Relaxed point defects in Sb2SeS2 (Pnma)

Each is one defect in a periodic cell, named by the atoms that it adds and removes. Nearby atoms may have rearranged, and its site needn't be the most stable one. Unless it was free, the lattice is the bulk crystal's, which may come from another functional.

One S vacancy (S23Sb24Se12, charge +2), relaxed in r2SCAN+rVV10:
59
Lattice="-8.6613 5.4895 0 0 0 11.8199 8.6613 10.9789 0" pbc="T T T"
S -0.748 1.389 0.918
Se 2.917 6.837 0.904
Se -5.677 6.856 0.866
Se 2.954 12.334 0.885
Sb 7.359 9.555 1.045
Sb -1.315 4.205 1.065
Sb -1.326 9.619 1.104
S -0.855 12.355 1.146
S -0.881 6.878 1.189
S -3.135 4.124 2.797
Sb -7.403 6.869 2.832
Sb 1.152 6.876 2.813
S -3.161 9.605 2.787
S 5.524 9.601 2.759
Sb 1.167 12.353 2.776
S 1.162 4.101 3.145
Sb -3.189 6.864 3.145
S 1.151 9.588 3.128
Sb 5.561 12.341 3.145
Sb -3.141 12.357 3.128
S 1.185 15.091 3.107
S 3.512 12.364 4.625
Sb -5.604 4.075 4.744
S -5.291 6.885 4.663
S 3.451 6.89 4.693
Sb 3.057 9.57 4.732
Sb 3.018 4.138 4.795
Se -1.316 1.325 5.023
Se -1.361 12.362 5.018
Se -1.515 6.906 5.141
Se 1.393 9.613 6.747
Se 1.391 14.948 6.749
Se 1.367 4.059 6.811
Sb -3.012 12.345 7.008
Sb 5.681 12.326 7.019
S -3.465 3.991 7.081
Sb -3.129 6.88 7.133
S 5.196 9.574 7.072
S -3.49 9.653 7.126
Sb -5.492 3.962 8.615
Sb 3.155 9.596 8.594
S -1.158 1.356 8.708
Sb 3.128 4.206 8.685
S -1.191 6.856 8.667
S -1.155 12.33 8.672
Sb -1.196 4.162 9.036
Sb 7.491 9.612 9.03
Sb -1.163 9.656 9.027
S 3.228 6.722 9.152
S 3.311 12.449 9.158
S 0.814 4.219 10.646
S 0.911 9.694 10.571
S 0.846 15.151 10.629
Sb 1.246 6.852 10.783
Sb 1.285 12.353 10.766
Se -2.995 4.233 10.935
Se -2.948 9.601 10.931
Se 5.684 9.564 10.915
Sb 1.069 1.357 10.979

One S vacancy (S23Sb24Se12, charge -2), relaxed in r2SCAN+rVV10:
59
Lattice="-8.6613 5.4895 0 0 0 11.8199 8.6613 10.9789 0" pbc="T T T"
Se -5.305 6.936 0.102
Se 2.845 6.789 0.923
Se 2.9 12.321 0.917
S -0.761 1.547 1.002
Sb -1.269 4.093 1.06
Sb 7.348 9.608 1.139
S -0.933 7.013 1.213
Sb -1.362 9.599 1.151
S -0.889 12.528 1.286
Sb -7.141 6.939 2.013
S -3.158 4.016 2.786
S -3.201 9.507 2.848
S 5.471 9.516 2.838
S 1.299 3.819 2.908
Sb 1.06 6.898 2.875
Sb 1.169 12.467 2.868
S 1.223 14.966 3.14
Sb 5.457 6.952 3.164
S 1.125 9.401 3.192
Sb 5.554 12.467 3.18
Sb -3.109 6.914 3.251
S 3.513 12.517 4.707
Sb 2.977 3.951 4.796
S -5.227 6.971 4.816
S 3.411 6.994 4.77
Sb -5.598 4.085 4.869
Sb 2.987 9.509 4.877
Se -1.339 1.464 5.088
Se -1.416 6.831 5.129
Se -1.441 12.39 5.074
Se 1.278 4.034 6.791
Se 1.287 9.582 6.84
Se 1.367 15.066 6.844
S -3.572 9.469 7.135
Sb -3.086 12.438 7.094
Sb 5.69 12.384 7.101
S -3.545 3.993 7.179
S 5.133 9.483 7.158
Sb -3.294 6.89 7.287
S -1.121 1.461 8.724
Sb 3.066 4.169 8.724
S -1.174 12.474 8.717
Sb -5.555 3.981 8.812
Sb 3.018 9.568 8.8
S -1.332 6.962 8.878
S 3.046 6.928 9.032
Sb -1.151 4.089 9.086
Sb -1.218 9.586 9.081
Sb 7.515 9.584 9.121
S 3.051 12.291 9.079
Sb -5.95 6.862 9.39
S 0.768 9.588 10.634
S 0.774 4.168 10.689
S 0.792 15.019 10.709
Sb 1.188 6.799 10.752
Sb 1.192 12.406 10.776
Se -2.981 3.996 10.96
Se 5.682 9.579 11
Se -3.001 9.775 10.986

One S vacancy (S23Sb24Se12, charge +1, atomic moments summing to 0.6 μB), loosely relaxed in r2SCAN+rVV10:
59
Lattice="-8.6613 5.4895 0 0 0 11.8199 8.6613 10.9789 0" pbc="T T T"
Se -5.667 7.007 0.754
Se 2.905 6.845 0.924
Se 2.952 12.342 0.88
S -0.845 1.509 1.077
Sb -1.318 4.172 1.1
Sb -1.325 9.651 1.116
Sb 7.37 9.652 1.069
S -0.88 6.987 1.214
S -0.863 12.473 1.168
Sb -7.501 6.941 2.665
S -3.134 4.116 2.81
Sb 1.131 6.927 2.834
S -3.185 9.605 2.792
S 5.531 9.607 2.769
Sb 1.157 12.416 2.772
Sb -3.129 12.417 3.112
Sb 5.561 12.417 3.117
S 1.194 14.963 3.066
S 1.149 3.967 3.158
Sb -3.171 6.937 3.157
S 1.141 9.466 3.17
S -5.232 7.005 4.698
S 3.469 6.994 4.681
S 3.484 12.49 4.659
Sb -5.627 4.039 4.751
Sb 2.999 4.015 4.839
Sb 3.056 9.518 4.771
Se -1.339 1.312 5.024
Se -1.358 12.304 5.008
Se -1.474 6.889 5.136
Se 1.35 15.016 6.73
Se 1.406 9.452 6.791
Se 1.316 3.798 6.876
Sb -3.015 12.221 6.995
Sb 5.631 12.264 6.998
S -3.434 3.806 7.072
Sb -3.138 6.802 7.095
S 5.213 9.243 7.083
S -3.56 9.328 7.222
Sb -5.511 4.099 8.603
Sb 3.199 9.362 8.638
S -1.142 12.206 8.646
S -1.182 1.249 8.693
S -1.207 6.723 8.661
Sb 3.011 3.994 8.789
Sb -1.261 4.193 9.042
Sb -1.129 9.689 9.043
Sb 7.528 9.693 9.018
S 3.232 6.847 9.193
S 3.267 12.67 9.174
S 0.929 15.325 10.549
S 0.814 4.332 10.622
Sb -7.223 7.1 10.58
S 0.913 9.795 10.585
Sb 1.316 12.523 10.739
Sb 1.249 6.978 10.798
Se -2.939 9.612 10.938
Se 5.726 9.609 10.916
Se -3.013 4.206 10.983

One S vacancy (S23Sb24Se12, charge -1, atomic moments summing to 0.5 μB), relaxed in r2SCAN+rVV10:
59
Lattice="-8.6613 5.4895 0 0 0 11.8199 8.6613 10.9789 0" pbc="T T T"
Se -5.454 6.976 0.408
Se 2.929 6.859 0.876
Se 2.921 12.394 0.897
S -0.824 1.56 1.049
Sb -1.281 4.093 1.045
Sb -1.327 9.58 1.14
Sb 7.328 9.598 1.131
S -0.881 7.031 1.219
S -0.892 12.543 1.244
Sb -7.323 6.961 2.298
S -3.164 4.013 2.76
Sb 1.177 6.931 2.808
S 5.478 9.498 2.837
Sb 1.167 12.469 2.826
S -3.158 9.477 2.858
S 1.24 3.899 3.042
S 1.199 14.979 3.118
Sb -3.143 6.918 3.171
S 1.163 9.44 3.168
Sb -3.169 12.44 3.181
Sb 5.543 12.469 3.164
S -5.189 6.978 4.737
S 3.477 12.517 4.687
Sb -5.618 4.087 4.837
S 3.425 7.009 4.756
Sb 3.002 3.979 4.85
Sb 3.015 9.545 4.858
Se -1.356 1.444 5.075
Se -1.42 6.777 5.129
Se -1.405 12.376 5.089
Se 1.313 9.671 6.811
Se 1.335 15.179 6.804
Se 1.344 3.83 6.867
S -3.558 3.903 7.124
Sb -3.113 6.861 7.106
S 5.13 9.39 7.147
Sb -3.08 12.369 7.085
Sb 5.645 12.365 7.074
S -3.533 9.364 7.167
S -1.18 1.453 8.736
Sb -5.575 4.051 8.745
S -1.206 6.948 8.745
Sb 3.068 9.569 8.749
S -1.191 12.452 8.729
Sb 3.102 4.055 8.817
S 3.057 7.04 9.018
Sb -1.145 4.054 9.052
Sb -1.193 9.538 9.062
Sb 7.466 9.544 9.076
S 3.078 12.502 9.075
Sb -6.345 6.929 9.805
S 0.775 4.073 10.632
S 0.787 9.502 10.649
S 0.812 14.991 10.644
Sb 1.215 6.882 10.731
Sb 1.219 12.46 10.763
Se -2.979 4.113 10.932
Se -2.984 9.622 10.976
Se 5.67 9.572 10.981

One Se vacancy (S24Sb24Se11, charge +2), relaxed in r2SCAN+rVV10:
59
Lattice="-8.6613 5.4895 0 0 0 11.8199 8.6613 10.9789 0" pbc="T T T"
Se 3.057 12.206 0.783
Se 2.955 6.774 0.876
Sb -1.369 4.111 1.073
Sb -1.29 9.501 1.079
Sb 7.384 9.513 1.12
S -0.898 6.716 1.189
S -0.735 12.171 1.192
S -0.963 1.216 1.298
S -3.198 9.492 2.708
Sb 1.273 12.194 2.698
S -3.204 3.992 2.771
Sb 1.146 6.78 2.753
S 5.534 9.491 2.806
S 1.155 4.218 3.106
Sb -3.224 6.95 3.122
S 1.217 9.703 3.146
Sb -3.115 12.416 3.123
Sb 5.549 12.415 3.134
S 1.236 15.334 3.085
Sb 0.672 1.306 3.197
S 3.5 6.977 4.687
Sb 2.987 4.178 4.775
Sb -5.62 4.337 4.836
S -5.233 7.014 4.78
Sb 3.091 9.58 4.829
Se -1.319 1.437 5.045
Se -1.42 6.934 4.98
Se -1.305 12.386 4.992
S 3.592 12.477 4.988
Se 1.314 15.132 6.743
Se 1.342 4.153 6.76
Se 1.411 9.438 6.781
Sb -3.015 6.94 7.015
Sb -2.942 12.376 6.984
Sb 5.194 12.421 6.96
S -3.502 4.08 7.135
S -3.436 9.58 7.12
S 5.244 9.579 7.101
S -1.123 6.921 8.634
S -1.087 12.375 8.645
Sb 3.129 4.116 8.652
Sb -5.587 4.15 8.667
Sb 3.198 9.518 8.661
S 3.221 12.24 8.872
S -0.858 1.403 8.95
Sb -1.161 4.221 9.037
S -5.589 6.779 9.001
Sb -1.141 9.683 8.989
S 3.236 6.739 9.056
Sb 7.524 9.658 9.08
Sb -7.571 6.808 10.501
S 0.851 4.256 10.632
S 0.91 9.732 10.592
Sb 1.345 6.809 10.695
Sb 1.357 12.248 10.676
S 0.883 15.206 10.691
Se -2.987 4.19 10.903
Se -2.903 9.673 10.917
Se 5.737 9.55 10.968

One Se vacancy (S24Sb24Se11, charge -2), relaxed in r2SCAN+rVV10:
59
Lattice="-8.6613 5.4895 0 0 0 11.8199 8.6613 10.9789 0" pbc="T T T"
Se 2.938 6.819 0.817
Se 2.944 12.221 0.856
Sb -1.324 4.122 1.073
S -0.838 6.794 1.131
Sb 7.3 9.648 1.147
Sb -1.29 9.653 1.057
S -0.901 12.311 1.183
S -1.094 1.303 1.254
Sb -7.523 6.777 2.548
S -3.207 4.044 2.747
S -3.167 9.555 2.73
Sb 1.151 6.822 2.773
S 5.424 9.533 2.816
Sb 1.165 12.325 2.781
S 1.23 3.885 2.948
Sb -3.115 6.978 3.077
Sb 5.482 6.971 3.134
S 1.14 9.411 3.137
Sb 5.522 12.466 3.115
S 1.084 14.876 3.104
S -5.187 7.025 4.649
Sb 2.974 4.014 4.74
S 3.449 7.043 4.727
Sb -5.736 4.046 4.821
Sb 2.976 9.563 4.837
S 3.366 12.523 4.765
Se -1.324 6.874 4.887
Se -1.357 1.407 5.017
Se -1.417 12.404 5.052
Se 1.293 3.902 6.729
Se 1.284 15.033 6.833
Se 1.335 9.429 6.854
S -3.471 4.065 6.984
Sb -3.161 6.812 6.985
Sb 5.655 12.341 7.022
Sb -3.111 12.369 7.038
S -3.511 9.576 7.055
S 5.199 9.587 7.165
Sb 3.08 4.019 8.639
Sb -5.483 4.255 8.649
S -1.235 6.782 8.626
S -1.101 1.361 8.661
Sb 3.131 9.608 8.741
S -1.268 12.292 8.703
S -5.229 6.706 8.792
S 3.139 6.596 8.948
Sb -1.185 4.291 9.021
Sb -1.218 9.779 8.992
S 3.182 12.166 9.006
Sb 7.691 9.932 9.245
S 0.821 4.297 10.622
Sb 1.292 6.789 10.642
S 0.78 9.979 10.596
Sb 1.326 12.459 10.663
Se -2.988 4.229 10.936
Se -2.982 9.637 10.945
Se 5.72 9.767 10.947
S 1.109 15.659 10.897
Sb -6.314 6.663 11.726

One Se vacancy (S24Sb24Se11, charge +1, atomic moments summing to 0.5 μB), loosely relaxed in r2SCAN+rVV10:
59
Lattice="-8.6613 5.4895 0 0 0 11.8199 8.6613 10.9789 0" pbc="T T T"
Se 2.985 12.258 0.842
Se 2.924 6.841 0.881
Sb -1.327 4.089 1.086
Sb -1.294 9.51 1.105
Sb 7.402 9.525 1.149
S -0.889 6.71 1.221
S -0.92 1.216 1.289
S -0.794 12.172 1.282
Sb -7.363 6.784 2.549
S -3.193 3.986 2.746
S -3.224 9.478 2.721
Sb 1.152 6.777 2.792
S 5.54 9.488 2.826
Sb 1.231 12.231 2.767
S 1.17 4.201 3.104
Sb -3.228 6.935 3.112
Sb 5.625 12.406 3.107
S 1.298 15.297 3.065
S 1.193 9.716 3.191
Sb -3.149 12.411 3.15
S -5.26 7.009 4.729
S 3.465 6.982 4.722
Sb 2.984 4.177 4.795
Sb -5.594 4.283 4.837
Sb 3.074 9.623 4.853
S 3.582 12.478 4.925
Se -1.297 1.487 5.036
Se -1.441 6.907 4.991
Se -1.358 12.368 5.033
Se 1.33 4.137 6.782
Se 1.41 9.521 6.821
Sb 5.432 12.421 6.764
Se 1.335 15.145 6.757
Sb -3.054 6.916 7.021
Sb -3.005 12.388 7.015
S -3.473 4.088 7.126
S -3.48 9.572 7.123
S 5.22 9.568 7.113
Sb -5.557 4.1 8.673
Sb 3.109 4.123 8.676
S -1.176 6.919 8.654
Sb 3.195 9.577 8.705
S -1.143 12.383 8.675
S -0.929 1.4 8.897
Sb -1.173 4.156 9.049
S -5.627 6.832 9
Sb -1.191 9.637 9.011
S 3.167 12.304 8.999
S 3.183 6.817 9.06
Sb 7.491 9.614 9.085
Sb 1.051 1.355 10.473
S 0.855 4.186 10.644
S 0.858 9.649 10.612
Sb 1.307 6.843 10.703
Sb 1.329 12.278 10.683
S 0.867 15.163 10.665
Se -2.977 4.165 10.929
Se 5.73 9.536 11.007
Se -2.933 9.656 10.951

One Sb vacancy (S24Sb23Se12, charge -3), loosely relaxed in r2SCAN+rVV10:
59
Lattice="-8.6613 5.4895 0 0 0 11.8199 8.6613 10.9789 0" pbc="T T T"
Se 2.911 12.427 0.845
Se -5.603 6.841 0.934
Se 2.915 6.795 0.872
Sb -1.256 4.076 1.087
Sb -1.271 9.614 1.115
Sb 7.374 9.674 1.087
S -0.888 1.352 1.216
S -0.859 6.813 1.167
S -0.897 12.339 1.218
Sb -7.291 6.855 2.693
S -3.143 4.094 2.763
Sb 1.126 6.824 2.812
S -3.15 9.625 2.788
S 5.502 9.62 2.775
Sb 1.179 12.378 2.798
Sb -3.263 6.863 3.009
S 1.198 9.593 3.114
Sb -3.147 12.366 3.113
Sb 5.583 12.369 3.085
S 1.176 4.109 3.177
S 1.162 15.056 3.171
S 3.449 6.889 4.736
S 3.433 12.387 4.709
Sb -5.605 4.081 4.827
Sb 3.062 4.109 4.831
S -5.152 6.892 4.763
Sb 3.018 9.603 4.825
Se -1.376 6.86 4.925
Se -1.404 1.38 5.07
Se -1.417 12.401 5.053
Se 1.394 3.966 6.803
Se 1.321 9.582 6.789
Se 1.368 15.252 6.787
Sb -3.05 6.859 6.978
S -3.462 9.542 7.045
S -3.493 4.086 7.066
S 5.123 9.542 7.115
Sb -3.105 12.363 7.058
Sb 5.601 12.374 7.083
S -1.174 1.401 8.698
Sb -5.534 4.323 8.717
S -1.142 6.881 8.702
Sb -5.489 9.363 8.715
S -1.21 12.385 8.706
Sb 3.049 9.575 8.759
S -5.217 6.884 9.048
S 3.109 6.882 9.007
Sb 7.512 9.615 9.012
S 3.047 12.453 8.995
Sb -1.104 4.131 9.051
Sb -1.153 9.562 9.053
S 0.859 4.082 10.601
S 0.823 9.603 10.607
S 0.829 15.149 10.574
Sb 1.251 6.722 10.689
Sb 1.225 12.517 10.674
Se -2.915 4.121 10.945
Se 5.72 9.644 10.932
Se -2.937 9.611 10.971

One interstitial S atom (S25Sb24Se12, charge -2), loosely relaxed in r2SCAN+rVV10:
61
Lattice="-8.6613 5.4895 0 0 0 11.8199 8.6613 10.9789 0" pbc="T T T"
Se -5.803 7.005 0.9
Se 2.878 12.202 0.883
Sb -1.309 4.137 1.031
Se 2.805 5.275 0.954
S 2.38 8.577 1.008
Sb -1.184 9.526 1.009
Sb 7.431 9.611 1.125
S -0.913 1.267 1.209
S -0.924 6.72 1.156
S -0.869 12.181 1.164
Sb 1.442 6.843 2.543
S -3.191 4.031 2.73
S -3.007 9.486 2.741
S 5.532 9.536 2.755
Sb 1.108 12.282 2.845
Sb 1.118 1.421 2.872
Sb 5.445 6.969 3.009
Sb -3.082 6.955 3.069
Sb 5.468 12.463 3.094
S 1.22 15.156 3.059
S 0.835 4.021 3.475
S 0.882 9.814 3.592
S 3.446 7.073 4.629
Sb -5.676 4.185 4.75
S -5.25 7.049 4.657
S 3.4 12.536 4.694
Sb 2.897 4.114 4.804
Sb 2.996 9.692 4.846
Se -1.446 12.41 4.935
Se -1.45 1.416 5.025
Se -1.391 6.888 5.041
Se 1.297 15.127 6.74
Se 1.37 4.284 6.887
Se 1.487 9.469 6.921
Sb -3.063 6.881 7.016
S -3.604 9.426 7.041
Sb -3.067 12.404 6.96
Sb 5.543 12.381 7.011
S -3.572 3.92 7.067
S 5.219 9.451 7.081
S -1.22 1.46 8.645
S -1.211 6.951 8.644
S -1.176 12.434 8.616
Sb -5.621 4.065 8.681
Sb 3.152 4.091 8.759
Sb 3.263 9.551 8.8
Sb -1.196 9.659 8.878
Sb -1.251 4.11 8.955
Sb 7.508 9.625 9.025
S -5.585 7.067 9.062
S 3.097 12.538 9.054
S 3.51 7.088 9.264
S 0.8 9.724 10.374
S 0.71 4.084 10.52
S 0.845 15.121 10.595
Sb 1.192 1.516 10.741
Sb 1.203 12.377 10.731
Se -3.005 4.145 10.904
Se -2.881 9.67 10.881
Se 5.765 9.694 10.972
Sb 1.758 6.97 11.072

One interstitial S atom (S25Sb24Se12, charge -1, atomic moments summing to 0.7 μB), loosely relaxed in r2SCAN+rVV10:
61
Lattice="-8.6613 5.4895 0 0 0 11.8199 8.6613 10.9789 0" pbc="T T T"
Se 2.874 5.406 0.934
Se -5.798 7.103 0.896
S 2.703 8.287 0.908
Se 2.899 12.178 0.874
Sb -1.329 4.111 1.043
S -0.876 6.762 1.141
Sb -1.226 9.554 1.054
Sb 7.402 9.6 1.116
S -0.91 1.301 1.206
S -0.884 12.239 1.176
Sb 1.326 6.796 2.574
S -3.199 4.044 2.732
Sb 1.108 1.419 2.839
S -3.026 9.51 2.798
S 5.531 9.544 2.783
Sb 1.126 12.298 2.813
S 1.212 15.181 3.047
Sb -3.12 6.987 3.111
Sb 5.478 6.996 3.084
Sb 5.463 12.486 3.109
S 0.874 4.094 3.426
S 0.943 9.784 3.44
S -5.235 7.084 4.664
S 3.427 7.098 4.65
S 3.4 12.566 4.695
Sb 2.921 4.146 4.815
Sb -5.677 4.186 4.755
Sb 2.993 9.682 4.826
Se -1.437 1.463 5.025
Se -1.373 6.888 5.035
Se -1.402 12.449 4.986
Se 1.29 15.145 6.735
Se 1.364 4.21 6.868
Se 1.434 9.552 6.877
Sb -3.04 6.904 7.016
Sb -3.053 12.424 6.981
Sb 5.54 12.394 6.999
S -3.564 3.906 7.075
S -3.57 9.406 7.051
S 5.2 9.429 7.1
S -1.238 1.506 8.651
Sb -5.609 4.047 8.658
Sb 3.164 4.052 8.736
S -1.188 7.002 8.659
S -1.194 12.485 8.671
Sb 3.207 9.552 8.771
Sb -1.2 9.597 8.937
Sb -1.262 4.069 8.978
Sb 7.489 9.576 9.049
S 3.095 12.526 9.045
S -5.546 7.04 9.068
S 3.352 7.052 9.177
S 0.733 4.03 10.533
S 0.802 9.636 10.453
S 0.845 15.047 10.631
Sb -7.447 6.973 10.722
Sb 1.213 12.392 10.733
Se -3.018 4.137 10.921
Sb 1.601 6.971 10.943
Se -2.913 9.63 10.923
Se 5.722 9.682 10.976

One interstitial Se atom (S24Sb24Se13, charge -2), relaxed in r2SCAN+rVV10:
61
Lattice="-8.6613 5.4895 0 0 0 11.8199 8.6613 10.9789 0" pbc="T T T"
Se -5.803 6.98 0.882
Se 2.902 12.272 0.869
Sb -1.308 4.152 1.019
Se 2.747 5.226 0.969
Se 2.482 8.667 1.002
Sb -1.182 9.542 1.002
Sb 7.424 9.621 1.122
S -0.919 1.277 1.205
S -0.929 6.733 1.173
S -0.865 12.191 1.17
Sb 1.413 6.816 2.567
S -3.2 4.066 2.712
S -3.013 9.503 2.74
S 5.577 9.566 2.81
Sb 1.125 12.298 2.838
Sb -7.539 6.903 2.865
Sb 5.43 6.981 3.028
Sb -3.084 6.971 3.074
Sb 5.471 12.488 3.093
S 1.2 15.175 3.084
S 0.842 4.038 3.495
S 0.921 9.823 3.568
S -5.26 7.044 4.661
S 3.444 7.072 4.661
S 3.402 12.552 4.69
Sb 2.908 4.111 4.822
Sb -5.674 4.191 4.769
Sb 3.023 9.689 4.86
Se -1.429 12.376 4.93
Se -1.446 1.478 5.022
Se -1.382 6.901 5.041
Se 1.285 15.115 6.748
Se 1.37 4.237 6.899
Se 1.484 9.487 6.913
Sb -3.054 6.899 7.017
S -3.606 9.423 7.045
Sb -3.037 12.409 6.965
Sb 5.527 12.391 6.992
S -3.587 3.922 7.073
S 5.221 9.449 7.095
S -1.226 1.507 8.616
S -1.138 12.506 8.603
Sb -5.64 4.041 8.69
S -1.199 7.021 8.653
Sb 3.147 4.057 8.769
Sb 3.246 9.511 8.802
Sb -1.252 4.083 8.936
Sb -1.217 9.628 8.882
Sb 7.514 9.601 9.034
S 3.085 12.486 9.035
S -5.592 7.006 9.061
S 3.468 7.01 9.191
S 0.77 9.668 10.366
S 0.711 4.032 10.501
S 0.847 15.055 10.613
Sb -7.481 6.962 10.733
Sb 1.204 12.346 10.726
Se -3.003 4.167 10.891
Se -2.9 9.721 10.888
Sb 1.76 6.929 11.048
Se 5.747 9.733 10.966

One interstitial Se atom (S24Sb24Se13, charge -1, atomic moments summing to 0.6 μB), relaxed in r2SCAN+rVV10:
61
Lattice="-8.6613 5.4895 0 0 0 11.8199 8.6613 10.9789 0" pbc="T T T"
Se 2.856 5.389 0.93
Se -5.797 7.074 0.885
Se 2.842 8.381 0.905
Se 2.895 12.227 0.883
Sb -1.337 4.1 1.038
S -0.886 6.698 1.148
Sb -1.23 9.541 1.054
Sb 7.406 9.593 1.117
S -0.909 1.24 1.201
S -0.887 12.182 1.175
Sb 1.306 6.723 2.599
S -3.213 4.046 2.723
Sb -7.552 6.881 2.829
S -3.032 9.508 2.795
S 5.581 9.551 2.826
Sb 1.113 12.298 2.822
Sb -3.132 6.972 3.109
Sb 5.484 6.982 3.1
Sb 5.464 12.475 3.108
S 1.205 15.241 3.071
S 0.849 4.149 3.458
S 0.928 9.839 3.455
S -5.245 7.066 4.665
S 3.418 7.077 4.661
S 3.399 12.555 4.689
Sb -5.663 4.207 4.766
Sb 2.917 4.159 4.822
Sb 2.988 9.694 4.83
Se -1.432 1.496 5.019
Se -1.382 6.889 5.028
Se -1.398 12.44 5.006
Se 1.299 15.139 6.739
Se 1.355 4.185 6.87
Se 1.431 9.586 6.879
Sb -3.045 6.91 7.016
S -3.582 9.41 7.046
Sb -3.055 12.43 6.996
Sb 5.543 12.405 6.99
S -3.564 3.918 7.063
S 5.194 9.44 7.092
S -1.23 1.527 8.637
Sb -5.601 4.045 8.661
Sb 3.155 4.042 8.735
S -1.185 7.025 8.65
S -1.193 12.505 8.682
Sb 3.208 9.543 8.769
Sb -1.217 9.609 8.939
Sb -1.264 4.078 8.973
Sb 7.506 9.59 9.041
S 3.109 12.503 9.046
S -5.547 7.013 9.066
S 3.325 7.015 9.128
S 0.791 9.656 10.439
S 0.728 4.026 10.525
S 0.855 15.053 10.616
Sb -7.452 6.956 10.717
Sb 1.221 12.381 10.728
Se -3.026 4.142 10.914
Sb 1.606 6.958 10.931
Se -2.924 9.626 10.928
Se 5.737 9.712 10.965

One interstitial Sb atom (S24Sb25Se12, charge +3), loosely relaxed in r2SCAN+rVV10:
61
Lattice="-8.6613 5.4895 0 0 0 11.8199 8.6613 10.9789 0" pbc="T T T"
Se 2.972 6.661 0.937
Se -5.695 6.79 0.887
Se 2.931 12.519 0.898
Sb 3.275 9.55 1.036
Sb 7.423 9.617 0.984
Sb -1.31 4.098 1.118
Sb -1.29 9.591 1.147
S -0.857 1.282 1.219
S -0.863 12.3 1.225
S -0.832 6.731 1.262
S 5.291 9.594 2.648
S -3.195 4.132 2.814
Sb -7.482 6.795 2.763
Sb 1.129 6.672 2.903
S -3.14 9.591 2.855
S 1.526 9.602 2.946
Sb 1.124 12.454 2.861
S 1.182 4.099 3.209
Sb -3.132 6.847 3.191
Sb -3.156 12.231 3.164
Sb 5.479 12.477 3.16
S 1.099 15.086 3.212
S 3.503 6.848 4.805
S -5.171 6.874 4.774
S 3.461 12.412 4.762
Sb -5.638 4.114 4.865
Sb 3.058 4.06 4.89
Se -1.397 1.351 5.026
Sb 3.234 9.576 4.969
Se -1.365 12.477 5.024
Se -1.327 6.88 5.061
Se 1.32 9.558 6.703
Se 1.386 4.023 6.844
Se 1.359 15.105 6.839
Sb -2.998 6.882 7.046
Sb -3.024 12.369 7.03
Sb 5.626 12.392 7.033
S -3.483 4.088 7.131
S 5.182 9.566 7.112
S -3.377 9.565 7.189
Sb 3.071 9.577 8.649
S -1.154 1.45 8.683
Sb -5.502 4.109 8.71
Sb 3.162 4.063 8.732
S -1.182 12.45 8.733
S -1.158 6.946 8.762
Sb 7.537 9.565 8.941
S 3.113 6.809 9.019
S 3.084 12.286 9.012
Sb -1.181 4.051 9.068
S -5.471 6.805 9.074
Sb -1.244 9.541 9.091
S 0.874 4.047 10.665
Sb -7.342 6.821 10.73
Sb 1.26 6.773 10.659
S 0.933 9.53 10.735
Sb 1.229 12.29 10.665
S 0.771 15.027 10.698
Se 5.721 9.752 10.878
Se -2.956 4.124 10.977
Se -2.972 9.606 11.033

One interstitial Sb atom (S24Sb25Se12, charge +2, atomic moments summing to 0.5 μB), loosely relaxed in r2SCAN+rVV10:
61
Lattice="-8.6613 5.4895 0 0 0 11.8199 8.6613 10.9789 0" pbc="T T T"
Se 2.939 6.686 0.934
Se -5.712 6.79 0.88
Se 2.916 12.5 0.884
Sb 3.137 9.6 0.96
Sb -1.315 4.09 1.124
Sb -1.287 9.584 1.14
Sb 7.379 9.592 1.094
S -0.865 1.23 1.194
S -0.838 6.695 1.247
S -0.838 12.252 1.243
S -3.183 4.12 2.82
Sb -7.502 6.769 2.756
S -3.141 9.596 2.839
Sb 1.116 6.654 2.904
S 1.501 9.634 2.918
S 5.551 9.592 2.855
Sb 1.147 12.412 2.868
S 1.132 4.124 3.211
Sb -3.158 6.846 3.163
Sb -3.123 12.271 3.18
Sb 5.535 12.426 3.191
S 1.113 15.094 3.206
S -5.208 6.884 4.73
S 3.513 6.871 4.792
S 3.485 12.403 4.767
Sb -5.629 4.111 4.854
Sb 3.064 4.076 4.881
Se -1.358 6.886 5.037
Sb 3.252 9.584 4.971
Se -1.35 1.433 5.073
Se -1.344 12.368 5.068
Se 1.36 9.566 6.722
Se 1.375 4.077 6.831
Se 1.371 15.124 6.833
Sb -3.023 6.921 7.029
Sb -3.046 12.382 7.026
Sb 5.634 12.433 7.047
S -3.47 4.067 7.12
S -3.472 9.541 7.091
S 5.172 9.539 7.112
S -1.162 1.507 8.711
Sb -5.492 4.111 8.706
Sb 3.155 4.065 8.715
S -1.18 7.01 8.719
Sb 3.083 9.581 8.708
S -1.168 12.486 8.705
S -5.473 6.808 9.05
S 3.123 6.81 9.04
Sb 7.497 9.54 8.999
S 3.086 12.288 9.017
Sb -1.183 4.052 9.072
Sb -1.195 9.547 9.075
Sb 1.197 12.334 10.639
S 0.831 14.978 10.637
S 0.869 4.002 10.661
Sb -7.35 6.805 10.711
Sb 1.256 6.767 10.672
S 0.919 9.495 10.722
Se 5.689 9.685 10.924
Se -2.967 4.147 10.979
Se -2.943 9.642 11.003
